Computed properties of TiTa4 (Fmmm)

This crystal was modelled from TiNb4 (Fmmm; itself a constructed crystal) by replacing Nb by Ta.

Structure relaxed by PBEsol in the program Quantum ESPRESSO. Relaxed separately: the machine-learned potential MACE-MPA-0.

Computing times, on virtual CPUs of a shared Intel Xeon server
Method | k-points | One run
PBEsol (Quantum ESPRESSO) | 14×14×14 | 4.8 min on 16 CPUs
r2SCAN (VASP) | 14×14×14 | not given
MACE-MPA-0 | n/a | under 1 s on 1 CPU
One run is the wall time to compute the 5-atom cell from scratch, at fixed geometry with those k-points, plus any analysis of its bands, orbitals and charges, which differs between methods.

The density of states is a broadened average over interpolated bands, and can be 20% or more from the value at the Fermi level itself.

Formation energy (eV/atom): PBEsol gives 0.031, MACE-MPA-0 gives 0.027
Volume per atom (Å³): PBEsol gives 17.45, MACE-MPA-0 gives 17.99
Bulk modulus (GPa): MACE-MPA-0 gives 165
Density of states at E_F (states/eV per atom): PBEsol gives 1.53

It has no band gap in PBEsol, and the states at the Fermi level are mainly Ta d and Ti d.

At 0 K, MACE-MPA-0 finds it unstable, with imaginary vibration at the zone centre (down to 42i cm⁻¹). In PBEsol it is unstable against its elements.

The crystal is orthorhombic (Fmmm). Its primitive cell in fractional coordinates:
a, b, c = 2.827, 2.827, 11.672 Å; α, β, γ = 94.67°, 85.33°, 70.91°
Ti 0 0 0
Ta 0.8006 0.1994 0.3989
Ta 0.1994 0.8006 0.6011
Ta 0.5989 0.4011 0.8022
Ta 0.4011 0.5989 0.1978